Relaxed structures from a DFT study of interstitial N at the (112)[1-10] symmetric tilt grain boundary in θ-CuAl2

They can include metastable forms and reference structures, such as a clean host or a free molecule. Learned potentials proposed many of the starting structures, and made any amorphous part.

A periodic cell (Al92Cu46N), relaxed in r2SCAN with the first 26 atoms held:
139
Lattice="8.4873 4.8752 0 0 9.7504 0 0 0 24.1337" pbc="T T T"
Cu 2.206 10.492 0.028
Al 5.259 6.214 0.235
Cu 5.397 8.657 0.212
Al 5.373 11.349 0.301
Al 1.018 3.475 0.866
Al 1.043 8.431 1.056
Cu 7.33 7.245 1.544
Cu 3.241 7.186 1.645
Cu 7.439 12.091 1.563
Cu 3.236 2.311 1.651
Al 3.938 4.649 1.85
Al 6.684 4.675 1.794
Al 3.839 9.618 1.832
Al 6.823 9.653 1.849
Cu 1.075 7.252 22.241
Cu 5.279 7.357 22.188
Al 4.603 9.841 22.171
Cu 5.276 12.266 22.185
Cu 1.073 2.346 22.286
Al 7.438 8.477 22.813
Al 7.352 13.242 23.09
Al 3.236 3.047 23.456
Al 3.141 7.976 23.458
Al 8.261 5.855 23.911
Al 8.46 10.733 23.936
Cu 2.489 5.522 24.067
Al 1.087 1.11 2.404
Al 1.135 5.881 2.394
Al 5.331 7.298 3.087
Al 5.349 12.127 3.073
Cu 7.459 6.039 3.74
Al 2.424 3.54 3.82
Cu 3.243 6.012 3.809
Al 2.444 8.41 3.821
Al 8.258 8.426 3.777
Cu 3.224 10.901 3.82
Cu 7.499 10.93 3.792
Al 8.262 13.327 3.764
Al 5.37 4.734 4.45
Al 5.359 9.62 4.458
Al 1.104 1.225 5.212
Al 1.124 6.104 5.216
Cu 7.495 4.828 5.843
Al 4.02 2.395 5.864
Cu 3.245 4.833 5.885
Al 4.003 7.267 5.897
Al 6.722 7.268 5.854
Cu 3.246 9.692 5.878
Cu 7.481 9.713 5.85
Al 6.729 12.155 5.875
Al 1.114 3.584 6.529
Al 1.136 8.449 6.537
Al 5.392 4.896 7.254
Al 5.351 9.793 7.279
Cu 3.249 3.65 7.945
Al 8.277 6.122 7.905
Cu 7.481 8.517 7.926
Al 2.451 11.019 7.869
Al 8.305 10.975 7.934
Al 2.483 6.085 7.991
Cu 3.239 8.506 7.998
Cu 7.539 13.364 7.961
Al 5.374 7.238 8.597
Al 5.365 12.147 8.615
Al 1.068 3.736 9.353
Al 1.134 8.459 9.37
Al 6.712 4.908 9.808
Al 6.688 9.861 9.802
Al 3.462 9.823 10.046
Cu 3.189 2.487 10.066
Al 3.895 4.8 10.064
Cu 3.363 7.197 10.119
Cu 7.431 7.312 10.098
Cu 7.417 12.225 10.262
Al 1.021 6.041 10.848
N 1.596 9.533 10.954
Al 1.129 1.615 11.191
Al 5.184 11.5 11.357
Al 5.416 6.456 11.451
Cu 5.263 8.91 11.528
Al 0.164 8.726 11.941
Al 8.013 8.704 11.997
Cu 6.273 4.087 12.078
Al 2.861 8.472 12.24
Cu 3.058 6.022 12.337
Al 3.107 3.318 12.356
Al 7.425 11.152 13.002
Al 7.423 6.102 13.338
Cu 1.016 2.515 13.603
Cu 1.115 7.389 13.714
Cu 5.271 7.456 13.674
Cu 5.213 12.28 13.693
Al 1.489 4.952 13.81
Al 4.527 9.915 13.791
Al 4.646 5.001 13.89
Al 1.811 9.965 14.101
Al 7.381 13.436 14.547
Al 7.349 8.744 14.587
Al 3.131 2.49 15.158
Al 3.16 7.297 15.16
Al 0.183 1.309 15.938
Cu 1.007 3.691 15.864
Cu 5.239 3.71 15.902
Al 0.217 6.172 15.888
Al 5.993 6.204 15.906
Cu 1.004 8.551 15.915
Cu 5.216 8.614 15.855
Al 6.018 11.064 15.854
Al 3.121 4.995 16.542
Al 3.119 9.876 16.568
Al 7.358 8.521 17.329
Al 7.357 13.384 17.335
Al 1.773 2.463 17.959
Cu 1.009 4.898 17.952
Cu 5.239 4.919 17.978
Al 1.772 7.334 17.977
Al 4.475 7.364 17.963
Cu 0.994 9.774 17.97
Cu 5.241 9.805 17.964
Al 4.472 12.235 17.97
Al 7.366 6.179 18.607
Al 7.374 11.039 18.61
Al 3.127 4.842 19.378
Al 3.123 9.723 19.381
Cu 0.995 1.233 20.039
Al 0.194 3.605 20.006
Cu 0.994 6.104 20.029
Al 0.206 8.486 20.033
Al 6.028 3.672 20.052
Cu 5.25 6.141 20.055
Al 6.019 8.556 20.061
Cu 5.25 11.001 20.066
Al 3.126 2.495 20.699
Al 3.127 7.38 20.693
Al 7.372 5.938 21.388
Al 7.385 10.924 21.408
Al 1.725 4.745 21.916
Al 1.751 9.654 21.935
Al 4.543 4.925 22.084

A periodic cell (Al92Cu46N), relaxed in r2SCAN with the first 26 atoms held:
139
Lattice="8.4873 4.8752 0 0 9.7504 0 0 0 24.1337" pbc="T T T"
Cu 2.206 10.492 0.028
Al 5.259 6.214 0.235
Cu 5.397 8.657 0.212
Al 5.373 11.349 0.301
Al 1.018 3.475 0.866
Al 1.043 8.431 1.056
Cu 7.33 7.245 1.544
Cu 3.241 7.186 1.645
Cu 7.439 12.091 1.563
Cu 3.236 2.311 1.651
Al 3.938 4.649 1.85
Al 6.684 4.675 1.794
Al 3.839 9.618 1.832
Al 6.823 9.653 1.849
Cu 1.075 7.252 22.241
Cu 5.279 7.357 22.188
Al 4.603 9.841 22.171
Cu 5.276 12.266 22.185
Cu 1.073 2.346 22.286
Al 7.438 8.477 22.813
Al 7.352 13.242 23.09
Al 3.236 3.047 23.456
Al 3.141 7.976 23.458
Al 8.261 5.855 23.911
Al 8.46 10.733 23.936
Cu 2.489 5.522 24.067
Al 1.086 1.108 2.405
Al 1.131 5.883 2.393
Al 5.323 7.302 3.086
Al 5.343 12.132 3.071
Cu 7.45 6.049 3.738
Al 2.421 3.545 3.825
Cu 3.233 6.014 3.813
Al 2.436 8.417 3.824
Al 8.254 8.437 3.779
Cu 3.217 10.904 3.831
Cu 7.487 10.94 3.792
Al 8.256 13.336 3.768
Al 5.348 4.738 4.455
Al 5.345 9.624 4.461
Al 1.091 1.243 5.215
Al 1.115 6.114 5.213
Cu 7.469 4.861 5.836
Al 6.707 7.3 5.848
Al 3.995 2.396 5.897
Cu 3.229 4.83 5.903
Al 3.993 7.27 5.894
Cu 3.22 9.712 5.899
Cu 7.468 9.736 5.854
Al 6.699 12.18 5.861
Al 1.101 3.593 6.522
Al 1.096 8.457 6.523
Al 5.355 4.931 7.284
Al 5.343 9.812 7.292
Al 8.27 6.163 7.904
Cu 7.477 8.551 7.925
Al 8.28 11.048 7.914
Cu 7.481 13.42 7.936
Cu 3.227 3.651 7.992
Al 2.451 6.093 7.986
Cu 3.212 8.512 7.972
Al 2.438 10.982 7.978
Al 5.342 7.277 8.596
Al 5.354 12.158 8.615
Al 1.086 3.756 9.324
Al 1.091 8.727 9.336
Al 6.726 5.019 9.819
Al 6.754 9.923 9.822
Al 3.952 9.746 9.981
Cu 3.196 2.4 10.095
Al 3.905 4.825 10.093
Cu 3.203 7.305 10.094
Cu 7.409 7.417 10.116
Cu 7.407 12.322 10.216
Al 1.036 6.198 10.756
Al 1.122 1.448 11.039
Al 5.36 6.704 11.381
Al 5.231 11.643 11.377
Al 8.457 8.799 11.854
Al 0.141 8.862 11.868
Cu 6.174 4.239 12.047
Cu 5.944 9.168 11.96
Cu 3.077 6.036 12.245
Al 3.102 3.338 12.333
Al 3.206 8.473 12.256
Al 7.456 11.225 12.867
Al 7.412 6.27 13.162
Cu 1.073 2.593 13.571
Cu 1.109 7.477 13.623
Cu 5.182 7.513 13.668
Cu 5.253 12.394 13.714
Al 1.858 9.986 13.84
Al 1.604 5.041 13.858
Al 4.504 5.034 13.926
Al 4.56 10.034 13.901
Al 7.33 8.908 14.432
Al 7.374 13.548 14.538
N 7.383 5.654 14.945
Al 3.109 2.515 15.119
Al 3.167 7.336 15.14
Cu 0.974 3.731 15.834
Cu 1.096 8.556 15.844
Al 0.408 1.326 15.857
Cu 5.189 3.691 15.934
Al 0.231 6.223 15.867
Al 5.907 6.233 15.914
Cu 5.265 8.635 15.871
Al 6.054 11.114 15.91
Al 3.118 5.023 16.53
Al 3.144 9.91 16.527
Al 7.371 8.533 17.294
Al 7.383 13.342 17.361
Cu 1.018 4.905 17.938
Cu 0.998 9.778 17.919
Al 1.784 2.484 17.957
Cu 5.269 4.933 17.971
Al 1.776 7.338 17.957
Al 4.476 7.39 17.996
Cu 5.251 9.811 17.982
Al 4.472 12.239 18.004
Al 7.383 6.195 18.604
Al 7.386 11.015 18.621
Al 3.142 4.845 19.372
Al 3.124 9.722 19.359
Cu 1.006 1.225 20.02
Al 0.206 3.606 19.996
Cu 1.009 6.101 20.025
Al 0.22 8.49 20.012
Al 6.039 3.675 20.06
Cu 5.26 6.139 20.059
Al 6.029 8.555 20.065
Cu 5.258 11 20.081
Al 3.13 2.493 20.695
Al 3.13 7.38 20.689
Al 7.384 5.939 21.379
Al 7.395 10.925 21.407
Al 1.726 4.744 21.917
Al 1.758 9.654 21.925
Al 4.543 4.926 22.083

A periodic cell (Al92Cu46N), relaxed in r2SCAN with the first 26 atoms held:
139
Lattice="8.4873 4.8752 0 0 9.7504 0 0 0 24.1337" pbc="T T T"
Cu 2.206 10.492 0.028
Al 5.259 6.214 0.235
Cu 5.397 8.657 0.212
Al 5.373 11.349 0.301
Al 1.018 3.475 0.866
Al 1.043 8.431 1.056
Cu 7.33 7.245 1.544
Cu 3.241 7.186 1.645
Cu 7.439 12.091 1.563
Cu 3.236 2.311 1.651
Al 3.938 4.649 1.85
Al 6.684 4.675 1.794
Al 3.839 9.618 1.832
Al 6.823 9.653 1.849
Cu 1.075 7.252 22.241
Cu 5.279 7.357 22.188
Al 4.603 9.841 22.171
Cu 5.276 12.266 22.185
Cu 1.073 2.346 22.286
Al 7.438 8.477 22.813
Al 7.352 13.242 23.09
Al 3.236 3.047 23.456
Al 3.141 7.976 23.458
Al 8.261 5.855 23.911
Al 8.46 10.733 23.936
Cu 2.489 5.522 24.067
Al 1.076 1.107 2.4
Al 1.124 5.88 2.387
Al 5.316 7.286 3.083
Al 5.338 12.121 3.072
Cu 7.441 6.028 3.738
Al 2.408 3.531 3.813
Cu 3.216 5.997 3.811
Al 2.421 8.399 3.811
Al 8.24 8.416 3.774
Cu 3.203 10.894 3.821
Cu 7.479 10.925 3.789
Al 8.242 13.318 3.769
Al 5.327 9.608 4.446
Al 5.334 4.72 4.454
Al 1.071 1.206 5.206
Al 1.095 6.082 5.211
Cu 7.449 4.825 5.844
Al 6.684 7.256 5.836
Cu 7.44 9.695 5.838
Al 3.976 2.365 5.885
Cu 3.203 4.794 5.893
Al 3.976 7.244 5.877
Cu 3.2 9.682 5.876
Al 6.675 12.144 5.854
Al 1.067 3.546 6.498
Al 1.074 8.425 6.504
Al 5.324 4.869 7.267
Al 5.315 9.763 7.278
Al 8.209 6.09 7.94
Cu 3.19 8.465 7.949
Cu 7.436 8.483 7.905
Al 2.389 10.941 7.938
Al 8.26 10.984 7.87
Cu 7.446 13.347 7.946
Cu 3.179 3.588 7.967
Al 2.443 6.058 7.96
Al 5.299 7.208 8.591
Al 5.314 12.117 8.629
Al 1.032 3.593 9.297
Al 1.078 8.683 9.278
Al 6.654 4.889 9.839
Al 6.705 9.871 9.77
Al 3.839 9.723 9.937
Cu 3.168 2.355 10.102
Al 3.792 4.765 10.053
Cu 3.222 7.264 10.117
Cu 7.309 7.305 10.106
Cu 7.408 12.237 10.27
Al 1.055 6.065 10.475
Al 1.116 1.397 11.065
Al 5.159 11.545 11.394
Al 5.303 6.425 11.464
Cu 5.513 8.886 11.603
Al 8.374 8.616 11.785
Al 0.339 8.768 11.842
Cu 6.387 4.093 12.155
Cu 2.911 5.883 12.25
Al 3.178 8.321 12.345
Al 2.996 3.32 12.361
Al 7.454 11.475 12.768
N 7.916 9.757 13.14
Al 7.452 6.122 13.213
Cu 1.083 2.421 13.645
Cu 5.268 7.432 13.704
Cu 1.196 7.477 13.721
Cu 5.227 12.312 13.717
Al 1.276 5.005 13.784
Al 4.608 9.942 13.844
Al 4.597 5.003 13.873
Al 1.898 9.927 13.945
Al 7.38 8.612 14.512
Al 7.423 13.491 14.561
Al 3.151 2.49 15.153
Al 3.206 7.344 15.208
Al 0.256 1.314 15.861
Cu 1.044 3.723 15.859
Cu 5.262 3.736 15.905
Al 6.041 6.201 15.891
Cu 1.078 8.609 15.893
Cu 5.309 8.644 15.868
Al 6.078 11.108 15.914
Al 0.291 6.239 15.978
Al 3.147 5.013 16.545
Al 3.188 9.898 16.567
Al 7.414 8.557 17.297
Al 7.403 13.422 17.326
Al 1.809 2.479 17.944
Cu 1.036 9.805 17.949
Cu 1.057 4.904 17.978
Cu 5.272 4.939 17.979
Al 1.825 7.36 17.98
Al 4.531 7.386 17.956
Cu 5.289 9.817 17.992
Al 4.508 12.246 17.976
Al 7.398 6.206 18.593
Al 7.41 11.058 18.614
Al 3.161 4.859 19.388
Al 3.158 9.739 19.376
Cu 1.02 1.242 20.026
Al 0.216 3.615 20.008
Cu 1.021 6.121 20.036
Al 0.226 8.502 20.011
Al 6.045 3.685 20.06
Cu 5.276 6.154 20.056
Al 6.044 8.566 20.075
Cu 5.276 11.015 20.078
Al 3.14 2.504 20.698
Al 3.145 7.394 20.694
Al 7.391 5.942 21.378
Al 7.403 10.925 21.409
Al 1.734 4.748 21.919
Al 1.753 9.657 21.932
Al 4.546 4.928 22.078

A periodic cell (Al92Cu46N), relaxed in r2SCAN with the first 26 atoms held:
139
Lattice="8.4873 4.8752 0 0 9.7504 0 0 0 24.1337" pbc="T T T"
Cu 2.206 10.492 0.028
Al 5.259 6.214 0.235
Cu 5.397 8.657 0.212
Al 5.373 11.349 0.301
Al 1.018 3.475 0.866
Al 1.043 8.431 1.056
Cu 7.33 7.245 1.544
Cu 3.241 7.186 1.645
Cu 7.439 12.091 1.563
Cu 3.236 2.311 1.651
Al 3.938 4.649 1.85
Al 6.684 4.675 1.794
Al 3.839 9.618 1.832
Al 6.823 9.653 1.849
Cu 1.075 7.252 22.241
Cu 5.279 7.357 22.188
Al 4.603 9.841 22.171
Cu 5.276 12.266 22.185
Cu 1.073 2.346 22.286
Al 7.438 8.477 22.813
Al 7.352 13.242 23.09
Al 3.236 3.047 23.456
Al 3.141 7.976 23.458
Al 8.261 5.855 23.911
Al 8.46 10.733 23.936
Cu 2.489 5.522 24.067
Al 1.093 1.113 2.406
Al 1.138 5.879 2.388
Al 5.329 7.293 3.084
Al 5.348 12.126 3.074
Cu 7.462 6.038 3.736
Al 2.43 3.535 3.825
Cu 3.244 6.002 3.808
Al 2.453 8.405 3.824
Al 8.263 8.422 3.772
Cu 3.23 10.895 3.83
Cu 7.495 10.924 3.789
Al 8.266 13.324 3.756
Al 5.364 4.732 4.455
Al 5.36 9.61 4.463
Al 1.112 1.23 5.214
Al 1.13 6.087 5.201
Cu 7.496 4.837 5.834
Cu 7.49 9.7 5.85
Al 6.703 12.152 5.841
Al 4 2.378 5.898
Cu 3.248 4.815 5.897
Al 4.024 7.251 5.878
Al 6.739 7.268 5.862
Cu 3.252 9.694 5.899
Al 1.135 3.565 6.539
Al 1.131 8.443 6.465
Al 5.385 4.904 7.272
Al 5.386 9.759 7.295
Al 8.317 6.101 7.914
Cu 7.531 8.509 7.941
Al 8.304 10.977 7.867
Cu 7.501 13.372 7.902
Cu 3.258 3.635 7.987
Al 2.496 6.046 7.977
Cu 3.26 8.47 7.966
Al 2.466 10.953 7.993
Al 5.411 7.228 8.607
Al 5.378 12.136 8.599
Al 1.132 8.253 9.192
Al 1.126 3.754 9.379
Al 6.743 4.95 9.828
Al 4.118 9.761 9.869
Al 6.85 9.869 9.861
Cu 3.241 2.42 10.097
Al 3.954 4.824 10.113
Cu 3.272 7.238 10.095
Cu 7.535 7.296 10.107
Cu 7.46 12.269 10.131
Al 1.032 6.11 10.991
Al 1.219 1.623 11.218
Al 5.406 6.741 11.377
Al 5.291 11.718 11.36
Al 0.005 8.616 11.924
Cu 5.685 9.246 11.909
N 1.516 9.688 11.935
Al 8.245 8.736 11.971
Cu 6.141 4.316 12.105
Al 3.075 8.584 12.141
Al 3.113 3.36 12.371
Cu 3.102 6.138 12.371
Al 7.3 11.06 13.13
Al 7.32 6.224 13.361
Cu 0.956 2.623 13.689
Cu 0.983 7.264 13.696
Cu 5.183 7.504 13.695
Cu 5.187 12.365 13.726
Al 1.693 10.022 13.845
Al 1.617 4.975 13.924
Al 4.557 5.065 13.985
Al 4.415 10 13.973
Al 7.338 13.497 14.491
Al 7.297 8.737 14.584
Al 3.093 2.514 15.149
Al 3.087 7.391 15.059
Cu 0.988 8.605 15.792
Al 0.206 1.321 15.876
Cu 0.982 3.709 15.913
Cu 5.228 3.753 15.928
Al 0.188 6.191 15.896
Al 6.019 6.263 15.939
Cu 5.181 8.633 15.909
Al 5.995 11.105 15.903
Al 3.098 9.906 16.543
Al 3.108 5.075 16.551
Al 7.33 8.553 17.341
Al 7.363 13.412 17.296
Al 1.747 7.361 17.928
Cu 0.987 9.783 17.915
Al 1.775 2.477 17.957
Cu 0.996 4.924 17.953
Cu 5.237 4.952 17.987
Al 4.446 7.394 17.994
Cu 5.228 9.834 17.997
Al 4.463 12.266 17.993
Al 7.368 6.194 18.602
Al 7.365 11.074 18.613
Al 3.124 4.858 19.385
Al 3.11 9.73 19.364
Cu 0.994 1.236 20.016
Al 0.193 3.614 20.009
Cu 0.993 6.119 20.023
Al 0.205 8.498 20.008
Al 6.03 3.687 20.061
Cu 5.249 6.155 20.063
Al 6.019 8.57 20.071
Cu 5.249 11.017 20.08
Al 3.119 2.505 20.694
Al 3.123 7.394 20.692
Al 7.378 5.934 21.385
Al 7.388 10.929 21.41
Al 1.719 4.748 21.917
Al 1.758 9.657 21.921
Al 4.535 4.929 22.084

A periodic cell (Al92Cu46N), relaxed in r2SCAN with the first 26 atoms held:
139
Lattice="8.4873 4.8752 0 0 9.7504 0 0 0 24.1337" pbc="T T T"
Cu 2.206 10.492 0.028
Al 5.259 6.214 0.235
Cu 5.397 8.657 0.212
Al 5.373 11.349 0.301
Al 1.018 3.475 0.866
Al 1.043 8.431 1.056
Cu 7.33 7.245 1.544
Cu 3.241 7.186 1.645
Cu 7.439 12.091 1.563
Cu 3.236 2.311 1.651
Al 3.938 4.649 1.85
Al 6.684 4.675 1.794
Al 3.839 9.618 1.832
Al 6.823 9.653 1.849
Cu 1.075 7.252 22.241
Cu 5.279 7.357 22.188
Al 4.603 9.841 22.171
Cu 5.276 12.266 22.185
Cu 1.073 2.346 22.286
Al 7.438 8.477 22.813
Al 7.352 13.242 23.09
Al 3.236 3.047 23.456
Al 3.141 7.976 23.458
Al 8.261 5.855 23.911
Al 8.46 10.733 23.936
Cu 2.489 5.522 24.067
Al 1.088 1.107 2.408
Al 1.13 5.883 2.387
Al 5.324 7.287 3.088
Al 5.343 12.119 3.074
Cu 7.453 6.03 3.74
Al 2.422 3.525 3.822
Cu 3.231 5.995 3.806
Al 2.439 8.401 3.821
Al 8.25 8.415 3.783
Cu 3.221 10.883 3.832
Cu 7.488 10.921 3.788
Al 8.253 13.323 3.764
Al 5.358 4.729 4.454
Al 5.341 9.607 4.468
Al 1.094 1.228 5.212
Al 1.115 6.052 5.201
Al 6.705 7.283 5.844
Al 6.686 12.15 5.837
Al 3.986 2.38 5.885
Cu 3.232 4.796 5.897
Cu 7.495 4.838 5.852
Al 4.003 7.239 5.869
Cu 3.21 9.687 5.911
Cu 7.462 9.7 5.854
Al 1.098 3.558 6.535
Al 1.104 8.379 6.46
Al 5.345 4.898 7.267
Al 5.37 9.78 7.313
Al 8.294 11.026 7.869
Cu 7.415 13.347 7.919
Cu 3.201 3.631 8.012
Al 2.467 6.092 7.969
Al 8.102 6.13 7.95
Cu 3.295 8.444 7.96
Cu 7.496 8.531 7.97
Al 2.627 10.946 8.015
Al 5.371 7.226 8.608
Al 5.341 12.123 8.635
N 1.087 0.735 8.947
Al 1.089 8.609 9.23
Al 1.084 3.943 9.346
Al 6.538 4.956 9.841
Al 6.872 9.967 9.893
Al 4.122 9.704 10.003
Al 3.795 4.859 10.141
Cu 3.167 7.335 10.122
Cu 3.289 2.439 10.161
Cu 7.333 7.439 10.241
Cu 7.439 12.383 10.225
Al 1.117 1.397 10.738
Al 1.024 6.256 10.938
Al 5.281 6.715 11.399
Al 5.297 11.662 11.424
Al 0.068 3.891 11.88
Al 0.215 8.869 11.877
Cu 5.992 9.149 11.992
Cu 6.27 4.2 12.148
Cu 3.094 6.074 12.347
Al 3.161 8.512 12.28
Al 3.081 3.28 12.399
Al 7.483 6.305 12.949
Al 7.439 11.167 13.029
Cu 1.126 7.425 13.614
Cu 1.024 2.602 13.723
Cu 5.225 7.481 13.716
Cu 5.242 12.368 13.753
Al 1.649 5.017 13.929
Al 4.619 5.048 13.923
Al 1.794 10.03 13.895
Al 4.542 10.021 13.91
Al 7.337 8.749 14.475
Al 7.393 13.624 14.47
Al 3.146 7.37 15.146
Al 3.136 2.547 15.173
Cu 1.021 8.627 15.819
Al 0.207 1.344 15.87
Cu 0.987 3.75 15.898
Cu 5.261 3.774 15.921
Al 0.223 6.245 15.861
Al 6.032 6.263 15.895
Cu 5.238 8.658 15.887
Al 6.05 11.128 15.9
Al 3.122 9.927 16.529
Al 3.129 5.064 16.55
Al 7.355 8.569 17.305
Al 7.386 13.427 17.292
Cu 1.004 4.941 17.948
Al 1.766 7.378 17.935
Cu 1.007 9.81 17.926
Al 1.774 2.497 17.957
Cu 5.253 4.964 17.981
Al 4.476 7.401 17.971
Cu 5.243 9.846 17.977
Al 4.48 12.278 17.98
Al 7.381 6.211 18.597
Al 7.374 11.088 18.61
Al 3.133 4.871 19.379
Al 3.122 9.739 19.361
Cu 1 1.248 20.024
Al 0.196 3.627 20.006
Cu 1.001 6.128 20.019
Al 0.214 8.511 20.002
Al 6.039 3.691 20.057
Cu 5.259 6.161 20.057
Al 6.022 8.578 20.065
Cu 5.251 11.022 20.072
Al 3.124 2.511 20.693
Al 3.13 7.401 20.686
Al 7.38 5.938 21.383
Al 7.391 10.929 21.404
Al 1.727 4.752 21.912
Al 1.759 9.657 21.923
Al 4.541 4.93 22.081

A periodic cell (Al92Cu46N), relaxed in r2SCAN with the first 26 atoms held:
139
Lattice="8.4873 4.8752 0 0 9.7504 0 0 0 24.1337" pbc="T T T"
Cu 2.206 10.492 0.028
Al 5.259 6.214 0.235
Cu 5.397 8.657 0.212
Al 5.373 11.349 0.301
Al 1.018 3.475 0.866
Al 1.043 8.431 1.056
Cu 7.33 7.245 1.544
Cu 3.241 7.186 1.645
Cu 7.439 12.091 1.563
Cu 3.236 2.311 1.651
Al 3.938 4.649 1.85
Al 6.684 4.675 1.794
Al 3.839 9.618 1.832
Al 6.823 9.653 1.849
Cu 1.075 7.252 22.241
Cu 5.279 7.357 22.188
Al 4.603 9.841 22.171
Cu 5.276 12.266 22.185
Cu 1.073 2.346 22.286
Al 7.438 8.477 22.813
Al 7.352 13.242 23.09
Al 3.236 3.047 23.456
Al 3.141 7.976 23.458
Al 8.261 5.855 23.911
Al 8.46 10.733 23.936
Cu 2.489 5.522 24.067
Al 1.091 1.107 2.409
Al 1.13 5.881 2.391
Al 5.321 7.299 3.079
Al 5.346 12.134 3.073
Cu 7.453 6.044 3.735
Al 2.425 3.541 3.827
Cu 3.228 6.01 3.805
Al 2.44 8.415 3.822
Al 8.254 8.428 3.78
Cu 3.227 10.908 3.835
Cu 7.49 10.937 3.787
Al 8.256 13.332 3.765
Al 5.348 4.745 4.45
Al 5.35 9.618 4.454
Al 1.096 1.239 5.218
Al 1.116 6.098 5.216
Cu 7.475 4.854 5.83
Cu 7.465 9.711 5.841
Al 3.981 2.4 5.929
Cu 3.233 4.807 5.896
Al 3.99 7.26 5.878
Al 6.703 7.282 5.853
Cu 3.231 9.715 5.894
Al 6.697 12.159 5.856
Al 1.111 3.59 6.527
Al 1.108 8.453 6.507
Al 5.35 4.915 7.251
Al 5.363 9.792 7.282
Al 2.471 6.111 7.937
Al 8.263 6.117 7.93
Cu 7.465 8.511 7.935
Al 8.27 11.033 7.875
Cu 7.472 13.405 7.911
Cu 3.236 8.498 7.952
Al 2.454 10.964 8.006
Cu 3.231 3.677 8.068
Al 5.35 7.242 8.601
Al 5.346 12.139 8.612
Al 1.019 3.557 9.265
Al 1.095 8.629 9.296
Al 6.671 4.95 9.81
Al 6.775 9.882 9.817
Al 4.021 9.713 9.941
Cu 3.282 2.33 10.144
Cu 3.221 7.304 10.102
Cu 7.37 7.334 10.205
Cu 7.393 12.323 10.171
Al 3.099 4.805 10.4
N 1.173 4.737 10.699
Al 1.145 1.279 10.822
Al 1.027 6.506 11.102
Al 5.261 6.544 11.354
Al 5.354 11.521 11.412
Al 0.121 3.798 11.899
Al 0.143 8.871 11.877
Cu 6.137 9.021 12.001
Cu 6.226 4.147 12.068
Al 3.201 8.561 12.213
Al 3.15 2.999 12.485
Cu 3.162 6.21 12.552
Al 7.448 6.245 13.012
Al 7.417 11.03 13.218
Cu 1.104 7.347 13.574
Cu 1.056 2.526 13.733
Cu 5.228 7.414 13.69
Cu 5.29 12.287 13.751
Al 4.682 4.949 13.894
Al 4.6 9.945 13.909
Al 1.816 9.964 13.898
Al 1.781 4.92 14.015
Al 7.368 8.608 14.511
Al 7.394 13.566 14.473
Al 3.154 7.314 15.117
Al 3.168 2.464 15.242
Cu 1.031 8.557 15.799
Al 0.217 1.278 15.863
Cu 1 3.676 15.933
Cu 5.28 3.717 15.928
Al 0.247 6.169 15.884
Al 6.038 6.197 15.898
Cu 5.247 8.584 15.89
Al 6.061 11.066 15.917
Al 3.137 9.841 16.532
Al 3.141 5.01 16.568
Al 7.359 8.513 17.322
Al 7.4 13.386 17.293
Al 1.775 7.335 17.936
Cu 1.018 9.762 17.917
Al 1.791 2.445 17.972
Cu 1.014 4.896 17.972
Cu 5.262 4.92 17.989
Al 4.487 7.357 17.973
Cu 5.251 9.798 17.979
Al 4.493 12.236 17.987
Al 7.388 6.165 18.597
Al 7.383 11.047 18.608
Al 3.141 4.846 19.392
Al 3.129 9.713 19.363
Cu 1.004 1.217 20.022
Al 0.206 3.596 20.018
Cu 1.005 6.108 20.028
Al 0.218 8.488 19.999
Al 6.045 3.669 20.062
Cu 5.264 6.14 20.06
Al 6.031 8.553 20.069
Cu 5.263 10.997 20.073
Al 3.128 2.488 20.694
Al 3.134 7.383 20.693
Al 7.384 5.939 21.382
Al 7.394 10.928 21.409
Al 1.727 4.745 21.919
Al 1.755 9.652 21.929
Al 4.543 4.925 22.082
